Relaxed crystal structures

Co4Ni15Ge (P4/mmm), relaxed in r2SCAN:
{"group": "P4/mmm", "cell": {"a": 3.493, "c": 17.602}, "sites": [["Co", "2g", 0, 0, 0.2018], ["Co", "2g", 0, 0, 0.4014], ["Ni", "1c", 0.5, 0.5, 0], ["Ni", "2e", 0, 0.5, 0.5], ["Ni", "2h", 0.5, 0.5, 0.2014], ["Ni", "2h", 0.5, 0.5, 0.4001], ["Ni", "4i", 0, 0.5, 0.1023], ["Ni", "4i", 0, 0.5, 0.3014], ["Ge", "1a", 0, 0, 0]]}
